Relaxed crystal structures

Hf3Sn2N2 (P-3m1), relaxed in r2SCAN:
{"group": "P-3m1", "cell": {"a": 3.196, "c": 13.866}, "sites": [["Hf", "1a", 0, 0, 0], ["N", "2d", "1/3", "2/3", 0.0918], ["Hf", "2d", "2/3", "1/3", 0.1896], ["Sn", "2d", "1/3", "2/3", 0.3744]]}

In3Hf6N4 (R3m), relaxed in r2SCAN:
{"group": "R3m", "cell": {"a": 3.198, "c": 69.018}, "sites": [["In", "3a", 0, 0, 0], ["In", "3a", 0, 0, 0.1473], ["In", "3a", 0, 0, 0.8527], ["Hf", "3a", 0, 0, 0.7023], ["Hf", "3a", 0, 0, 0.6309], ["Hf", "3a", 0, 0, 0.0735], ["Hf", "3a", 0, 0, 0.9265], ["Hf", "3a", 0, 0, 0.4449], ["Hf", "3a", 0, 0, 0.2217], ["N", "3a", 0, 0, 0.3883], ["N", "3a", 0, 0, 0.2783], ["N", "3a", 0, 0, 0.7587], ["N", "3a", 0, 0, 0.5746]]}

In3Hf6N4 (P-6m2), relaxed in r2SCAN:
{"group": "P-6m2", "cell": {"a": 3.207, "c": 23.076}, "sites": [["In", "1a", 0, 0, 0], ["In", "2g", 0, 0, 0.4381], ["Hf", "2i", "2/3", "1/3", 0.1063], ["Hf", "2g", 0, 0, 0.219], ["Hf", "2h", "1/3", "2/3", 0.3321], ["N", "2h", "1/3", "2/3", 0.1635], ["N", "2i", "2/3", "1/3", 0.2746]]}

In3Hf6N4 (P-6m2), relaxed in r2SCAN:
{"group": "P-6m2", "cell": {"a": 3.182, "c": 23.586}, "sites": [["In", "1a", 0, 0, 0], ["In", "2h", "1/3", "2/3", 0.4396], ["Hf", "2i", "2/3", "1/3", 0.1048], ["Hf", "2g", 0, 0, 0.2137], ["Hf", "2g", 0, 0, 0.3355], ["N", "2h", "1/3", "2/3", 0.1608], ["N", "2i", "2/3", "1/3", 0.2725]]}

In4Hf9N6 (P-3m1), relaxed in r2SCAN:
{"group": "P-3m1", "cell": {"a": 3.206, "c": 33.167}, "sites": [["Hf", "1a", 0, 0, 0], ["Hf", "2d", "2/3", "1/3", 0.0785], ["Hf", "2d", "2/3", "1/3", 0.2265], ["Hf", "2c", 0, 0, 0.3048], ["Hf", "2d", "1/3", "2/3", 0.3836], ["In", "2c", 0, 0, 0.1525], ["In", "2c", 0, 0, 0.4571], ["N", "2d", "1/3", "2/3", 0.0386], ["N", "2d", "1/3", "2/3", 0.2662], ["N", "2d", "2/3", "1/3", 0.3436]]}

HfOs2Al2 (I4/mmm), relaxed in r2SCAN:
{"group": "I4/mmm", "cell": {"a": 3.205, "c": 14.745}, "sites": [["Hf", "2a", 0, 0, 0], ["Os", "4e", 0, 0, 0.3867], ["Al", "4e", 0, 0, 0.2002]]}

Pb4Hf9N6 (R-3m), relaxed in r2SCAN:
{"group": "R-3m", "cell": {"a": 3.221, "c": 104.133}, "sites": [["Hf", "3a", 0, 0, 0], ["Hf", "6c", 0, 0, 0.3082], ["Hf", "6c", 0, 0, 0.2602], ["Hf", "6c", 0, 0, 0.0984], ["Hf", "6c", 0, 0, 0.4565], ["Pb", "6c", 0, 0, 0.0491], ["Pb", "6c", 0, 0, 0.1487], ["N", "6c", 0, 0, 0.3454], ["N", "6c", 0, 0, 0.4195], ["N", "6c", 0, 0, 0.2228]]}

Hf3Os2Pb2 (I4/mmm), relaxed in r2SCAN:
{"group": "I4/mmm", "cell": {"a": 3.235, "c": 28.625}, "sites": [["Hf", "2a", 0, 0, 0], ["Hf", "4e", 0, 0, 0.1135], ["Os", "4e", 0, 0, 0.4423], ["Pb", "4e", 0, 0, 0.3036]]}

In4Hf9N6 (P-6m2), relaxed in r2SCAN:
{"group": "P-6m2", "cell": {"a": 3.214, "c": 33.036}, "sites": [["Hf", "1a", 0, 0, 0], ["Hf", "2i", "2/3", "1/3", 0.0805], ["Hf", "2h", "1/3", "2/3", 0.1584], ["Hf", "2h", "1/3", "2/3", 0.3067], ["Hf", "2i", "2/3", "1/3", 0.3826], ["In", "2i", "2/3", "1/3", 0.2323], ["In", "2h", "1/3", "2/3", 0.457], ["N", "2h", "1/3", "2/3", 0.0422], ["N", "2g", 0, 0, 0.1186], ["N", "2g", 0, 0, 0.3448]]}
